Relaxed surfaces of Mg2Pt2GeSi (P21/m)

Miller indices refer to the conventional cell with roughly a = 10.0 Å, b = 4.0 Å, c = 10.1 Å, beta = 100.0°. A slab's termination, or an adsorbate's site, needn't be the most stable one. Unless it was free, the lattice is the bulk crystal's, which may come from another functional.

A (100) slab (4 Ge, 8 Mg, 8 Pt and 4 Si atoms), relaxed in RPBE:
24
Lattice="4.0881 0 0 0 10.1773 0 0 0 22.7612" pbc="T T F"
Ge 1.022 6.867 7.421
Mg 1.022 9.981 7.36
Pt 3.066 1.854 7.532
Mg 3.066 4.596 7.548
Pt 3.066 8.077 8.304
Si 1.022 2.643 8.462
Pt 1.022 4.944 9.369
Ge 3.066 0.183 9.472
Si 3.066 6.219 10.001
Mg 1.022 8.343 10.326
Pt 1.022 1.21 10.619
Mg 3.066 3.213 10.606
Pt 3.066 7.387 12.142
Mg 1.022 5.385 12.155
Mg 3.066 0.255 12.435
Si 1.022 2.379 12.761
Ge 1.022 8.414 13.289
Pt 3.066 3.653 13.392
Si 3.066 5.954 14.299
Pt 1.022 0.52 14.457
Mg 1.022 4.001 15.213
Pt 1.022 6.743 15.229
Ge 3.066 1.73 15.341
Mg 3.066 8.794 15.401

A (100) slab with H added as an adsorbate (8 Ge, 1 H, 16 Mg, 16 Pt and 8 Si atoms), relaxed in RPBE with the first 28 atoms held:
49
Lattice="8.1762 0 0 0 10.1773 0 0 0 22.7612" pbc="T T F"
Mg 1.022 9.981 6.11
Mg 5.11 9.981 6.11
Ge 1.022 6.867 6.171
Ge 5.11 6.867 6.171
Pt 3.066 1.854 6.282
Pt 7.154 1.854 6.282
Mg 3.066 4.596 6.298
Mg 7.154 4.596 6.298
Pt 3.066 8.077 7.054
Pt 7.154 8.077 7.054
Si 1.022 2.643 7.212
Si 5.11 2.643 7.212
Pt 1.022 4.944 8.119
Pt 5.11 4.944 8.119
Ge 3.066 0.183 8.222
Ge 7.154 0.183 8.222
Si 3.066 6.219 8.751
Si 7.154 6.219 8.751
Mg 1.022 8.343 9.076
Mg 5.11 8.343 9.076
Pt 1.022 1.21 9.369
Pt 5.11 1.21 9.369
Mg 3.066 3.213 9.356
Mg 7.154 3.213 9.356
Mg 1.022 5.385 10.905
Mg 5.11 5.385 10.905
Pt 3.066 7.387 10.892
Pt 7.154 7.387 10.892
Mg 3.028 0.251 11.201
Mg 7.192 0.251 11.201
Si 1.022 2.412 11.498
Si 5.11 2.4 11.513
Ge 5.11 8.425 12.02
Ge 1.022 8.369 12.15
Pt 3.06 3.689 12.159
Pt 7.16 3.689 12.159
Si 3.084 6 13.02
Si 7.136 6 13.02
Pt 5.11 0.523 13.178
Pt 1.022 0.575 13.245
Mg 1.022 3.899 14.035
Mg 5.11 4.032 13.986
Pt 5.11 6.778 13.981
Ge 3.098 1.755 14.105
Ge 7.123 1.755 14.105
Pt 1.022 6.627 14.074
Mg 3.057 8.819 14.156
Mg 7.163 8.819 14.156
H 1.022 5.514 15.352

A (100) slab with H added as an adsorbate (8 Ge, 1 H, 16 Mg, 16 Pt and 8 Si atoms), relaxed in RPBE with the first 28 atoms held:
49
Lattice="8.1762 0 0 0 10.1773 0 0 0 22.7612" pbc="T T F"
Mg 1.022 9.981 6.11
Mg 5.11 9.981 6.11
Ge 1.022 6.867 6.171
Ge 5.11 6.867 6.171
Pt 3.066 1.854 6.282
Pt 7.154 1.854 6.282
Mg 3.066 4.596 6.298
Mg 7.154 4.596 6.298
Pt 3.066 8.077 7.054
Pt 7.154 8.077 7.054
Si 1.022 2.643 7.212
Si 5.11 2.643 7.212
Pt 1.022 4.944 8.119
Pt 5.11 4.944 8.119
Ge 3.066 0.183 8.222
Ge 7.154 0.183 8.222
Si 3.066 6.219 8.751
Si 7.154 6.219 8.751
Mg 1.022 8.343 9.076
Mg 5.11 8.343 9.076
Pt 1.022 1.21 9.369
Pt 5.11 1.21 9.369
Mg 3.066 3.213 9.356
Mg 7.154 3.213 9.356
Mg 1.022 5.385 10.905
Mg 5.11 5.385 10.905
Pt 3.066 7.387 10.892
Pt 7.154 7.387 10.892
Mg 2.982 0.299 11.24
Mg 7.238 0.299 11.24
Si 1.022 2.455 11.494
Si 5.11 2.36 11.558
Ge 1.022 8.43 12.046
Ge 5.11 8.356 11.99
Pt 3.126 3.759 12.133
Pt 7.094 3.759 12.133
Pt 5.11 0.363 13.13
Si 3.082 6.052 13.091
Si 7.139 6.052 13.091
Pt 1.022 0.932 13.566
Mg 1.022 3.982 13.93
Pt 1.022 6.759 14.009
Ge 3.328 1.902 14.076
Ge 6.892 1.902 14.076
Mg 5.11 4.197 14.073
Pt 5.11 6.907 14.051
Mg 2.939 8.934 14.163
Mg 7.281 8.934 14.163
H 1.022 0.136 15.027

A (100) slab with CH3 added as an adsorbate (1 C, 8 Ge, 3 H, 16 Mg, 16 Pt and 8 Si atoms), relaxed in RPBE with the first 28 atoms held:
52
Lattice="8.1762 0 0 0 10.1773 0 0 0 22.7612" pbc="T T F"
Mg 1.022 9.981 6.11
Mg 5.11 9.981 6.11
Ge 1.022 6.867 6.171
Ge 5.11 6.867 6.171
Pt 3.066 1.854 6.282
Pt 7.154 1.854 6.282
Mg 3.066 4.596 6.298
Mg 7.154 4.596 6.298
Pt 3.066 8.077 7.054
Pt 7.154 8.077 7.054
Si 1.022 2.643 7.212
Si 5.11 2.643 7.212
Pt 1.022 4.944 8.119
Pt 5.11 4.944 8.119
Ge 3.066 0.183 8.222
Ge 7.154 0.183 8.222
Si 3.066 6.219 8.751
Si 7.154 6.219 8.751
Mg 1.022 8.343 9.076
Mg 5.11 8.343 9.076
Pt 1.022 1.21 9.369
Pt 5.11 1.21 9.369
Mg 3.066 3.213 9.356
Mg 7.154 3.213 9.356
Mg 1.022 5.385 10.905
Mg 5.11 5.385 10.905
Pt 3.066 7.387 10.892
Pt 7.154 7.387 10.892
Mg 3.017 0.24 11.194
Mg 7.204 0.24 11.195
Si 1.022 2.413 11.499
Si 5.111 2.412 11.508
Ge 5.111 8.429 12.004
Pt 3.058 3.707 12.165
Pt 7.162 3.708 12.167
Ge 1.022 8.335 12.177
Si 3.061 6.02 13.029
Si 7.156 6.021 13.028
Pt 5.112 0.524 13.154
Pt 1.024 0.573 13.244
Mg 1.022 3.928 14.009
Mg 5.109 4.047 13.982
Pt 5.108 6.79 13.967
Ge 3.103 1.756 14.083
Ge 7.121 1.756 14.083
Pt 1.019 6.643 14.141
Mg 3.072 8.838 14.142
Mg 7.15 8.837 14.146
C 1.012 5.335 15.94
H 1.822 4.583 16.079
H 0.044 4.867 16.193
H 1.212 6.079 16.721

A (100) slab with CH3 added as an adsorbate (1 C, 8 Ge, 3 H, 16 Mg, 16 Pt and 8 Si atoms), relaxed in RPBE with the first 28 atoms held:
52
Lattice="8.1762 0 0 0 10.1773 0 0 0 22.7612" pbc="T T F"
Mg 1.022 9.981 6.11
Mg 5.11 9.981 6.11
Ge 1.022 6.867 6.171
Ge 5.11 6.867 6.171
Pt 3.066 1.854 6.282
Pt 7.154 1.854 6.282
Mg 3.066 4.596 6.298
Mg 7.154 4.596 6.298
Pt 3.066 8.077 7.054
Pt 7.154 8.077 7.054
Si 1.022 2.643 7.212
Si 5.11 2.643 7.212
Pt 1.022 4.944 8.119
Pt 5.11 4.944 8.119
Ge 3.066 0.183 8.222
Ge 7.154 0.183 8.222
Si 3.066 6.219 8.751
Si 7.154 6.219 8.751
Mg 1.022 8.343 9.076
Mg 5.11 8.343 9.076
Pt 1.022 1.21 9.369
Pt 5.11 1.21 9.369
Mg 3.066 3.213 9.356
Mg 7.154 3.213 9.356
Mg 1.022 5.385 10.905
Mg 5.11 5.385 10.905
Pt 3.066 7.387 10.892
Pt 7.154 7.387 10.892
Mg 3.066 0.28 11.169
Mg 7.154 0.296 11.2
Si 1.02 2.417 11.485
Si 5.113 2.417 11.485
Ge 1.021 8.459 12.014
Ge 5.112 8.459 12.014
Pt 7.154 3.688 12.081
Pt 3.066 3.605 12.291
Si 7.154 6.013 13.037
Si 3.066 5.947 13.087
Pt 1.042 0.58 13.216
Pt 5.09 0.58 13.216
Mg 0.93 4.047 13.936
Mg 5.202 4.047 13.936
Pt 1.024 6.788 13.965
Pt 5.108 6.788 13.965
Ge 7.154 1.761 14.099
Mg 3.066 8.814 14.127
Mg 7.154 8.872 14.124
Ge 3.066 1.708 14.219
C 3.066 2.265 16.197
H 2.171 2.852 16.454
H 3.961 2.852 16.454
H 3.066 1.35 16.806
